Relaxed crystal structures

AgInAl2As2S2 (P-4m2), relaxed in r2SCAN+rVV10:
{"group": "P-4m2", "cell": {"a": 3.992, "c": 11.592}, "sites": [["Ag", "1a", 0, 0, 0], ["In", "1d", 0, 0, 0.5], ["Al", "2f", 0.5, 0.5, 0.2398], ["S", "2g", 0, 0.5, 0.1364], ["As", "2g", 0, 0.5, 0.6415]]}

Na2ScInS4 (P2/m), relaxed in r2SCAN+rVV10:
{"group": "P2/m", "cell": {"a": 6.563, "b": 3.772, "c": 6.927, "beta": 108.69}, "sites": [["In", "1a", 0, 0, 0], ["Sc", "1e", 0.5, 0.5, 0], ["Na", "1f", 0, 0.5, 0.5], ["Na", "1g", 0.5, 0, 0.5], ["S", "2m", 0.7343, 0, 0.2211], ["S", "2n", 0.242, 0.5, 0.2208]]}

Na2ScInS4 (R-3m), relaxed in r2SCAN+rVV10:
{"group": "R-3m", "cell": {"a": 3.776, "c": 39.327}, "sites": [["Sc", "3a", 0, 0, 0], ["In", "3b", 0, 0, 0.5], ["Na", "6c", 0, 0, 0.2509], ["S", "6c", 0, 0, 0.1292], ["S", "6c", 0, 0, 0.3694]]}

NaHg2InS4 (I-42m), relaxed in r2SCAN+rVV10:
{"group": "I-42m", "cell": {"a": 6.112, "c": 11.081}, "sites": [["In", "2a", 0, 0, 0], ["Na", "2b", 0, 0, 0.5], ["Hg", "4d", 0, 0.5, 0.25], ["S", "8i", 0.2351, 0.2351, 0.1256]]}

KHg2InS4 (I222), relaxed in r2SCAN:
{"group": "I222", "cell": {"a": 6.706, "b": 7.819, "c": 8.515}, "sites": [["In", "2a", 0, 0, 0], ["K", "2c", 0, 0, 0.5], ["Hg", "4j", 0, 0.5, 0.3157], ["S", "8k", 0.2176, 0.1796, 0.1699]]}

LiHg2InS4 (I-4), relaxed in r2SCAN+rVV10:
{"group": "I-4", "cell": {"a": 5.748, "c": 11.552}, "sites": [["In", "2a", 0, 0, 0], ["Hg", "2b", 0, 0, 0.5], ["Li", "2c", 0, 0.5, 0.25], ["Hg", "2d", 0, 0.5, 0.75], ["S", "8g", 0.2314, 0.2552, 0.1278]]}

NaHg2InS4 (I-4), relaxed in r2SCAN+rVV10:
{"group": "I-4", "cell": {"a": 5.849, "c": 12.107}, "sites": [["In", "2a", 0, 0, 0], ["Hg", "2b", 0, 0, 0.5], ["Na", "2c", 0, 0.5, 0.25], ["Hg", "2d", 0, 0.5, 0.75], ["S", "8g", 0.2506, 0.2356, 0.1189]]}

LiHgZnInS4 (I-4), relaxed in r2SCAN+rVV10:
{"group": "I-4", "cell": {"a": 5.694, "c": 11.002}, "sites": [["In", "2a", 0, 0, 0], ["Hg", "2b", 0, 0, 0.5], ["Li", "2c", 0, 0.5, 0.25], ["Zn", "2d", 0, 0.5, 0.75], ["S", "8g", 0.2492, 0.2376, 0.1361]]}

LiHg2InS4 (Pmn21), relaxed in r2SCAN+rVV10:
{"group": "Pmn2_1", "cell": {"a": 8.181, "b": 7.034, "c": 6.664}, "sites": [["Hg", "4b", 0.2482, 0.3282, 0], ["In", "2a", 0, 0.8302, -0.0026], ["Li", "2a", 0, 0.1657, 0.4948], ["S", "2a", 0, 0.8459, 0.3675], ["S", "2a", 0, 0.1552, 0.8564], ["S", "4b", 0.246, 0.3258, 0.3836]]}

LiHgZnInSe2S2 (P1), relaxed in r2SCAN+rVV10:
{"group": "P1", "cell": {"a": 5.824, "b": 5.823, "c": 6.951, "alpha": 114.65, "beta": 114.31, "gamma": 90.02}, "sites": [["Li", "1a", 0.242, 0.779, 0.5001], ["Hg", "1a", 0.4986, 0.4984, 0.9999], ["Zn", "1a", 0.7425, 0.2341, 0.4999], ["In", "1a", 0.982, 0, 0], ["Se", "1a", 0.0951, 0.6133, 0.7223], ["Se", "1a", 0.3763, 0.3796, 0.2787], ["S", "1a", 0.6227, 0.1165, 0.7326], ["S", "1a", 0.872, 0.8958, 0.2668]]}

LiHg2InS4 (I-4), relaxed in r2SCAN:
{"group": "I-4", "cell": {"a": 5.779, "c": 11.632}, "sites": [["In", "2a", 0, 0, 0], ["Hg", "2b", 0, 0, 0.5], ["Li", "2c", 0, 0.5, 0.25], ["Hg", "2d", 0, 0.5, 0.75], ["S", "8g", 0.2322, 0.2537, 0.1271]]}
